Relaxed crystal structures

PdBr4Cl2 (Immm), relaxed in r2SCAN+rVV10:
{"group": "Immm", "cell": {"a": 13.142, "b": 8.514, "c": 3.566}, "sites": [["Pd", "2a", 0, 0, 0], ["Cl", "4f", 0.1168, 0, 0.5], ["Br", "8n", 0.3546, 0.1355, 0]]}

CsPd2Br6Cl3 (P-6m2), relaxed in r2SCAN+rVV10:
{"group": "P-6m2", "cell": {"a": 7.169, "c": 9.764}, "sites": [["Cs", "1e", "2/3", "1/3", 0], ["Pd", "2g", 0, 0, 0.1615], ["Cl", "3j", 0.1505, 0.8495, 0], ["Br", "6n", 0.8417, 0.1583, 0.3036]]}

CsPd2Br9 (P-6m2), no spin, relaxed in r2SCAN+rVV10:
{"group": "P-6m2", "cell": {"a": 7.352, "c": 9.802}, "sites": [["Cs", "1e", "2/3", "1/3", 0], ["Pd", "2g", 0, 0, 0.1654], ["Br", "3j", 0.1559, 0.8441, 0], ["Br", "6n", 0.843, 0.157, 0.3049]]}

CsNaPdBr6 (F-43m), no spin, relaxed in r2SCAN+rVV10:
{"group": "F-43m", "cell": {"a": 10.728}, "sites": [["Cs", "4c", 0.25, 0.25, 0.25], ["Na", "4b", 0.5, 0.5, 0.5], ["Pd", "4a", 0, 0, 0], ["Br", "24f", 0.2312, 0, 0]]}
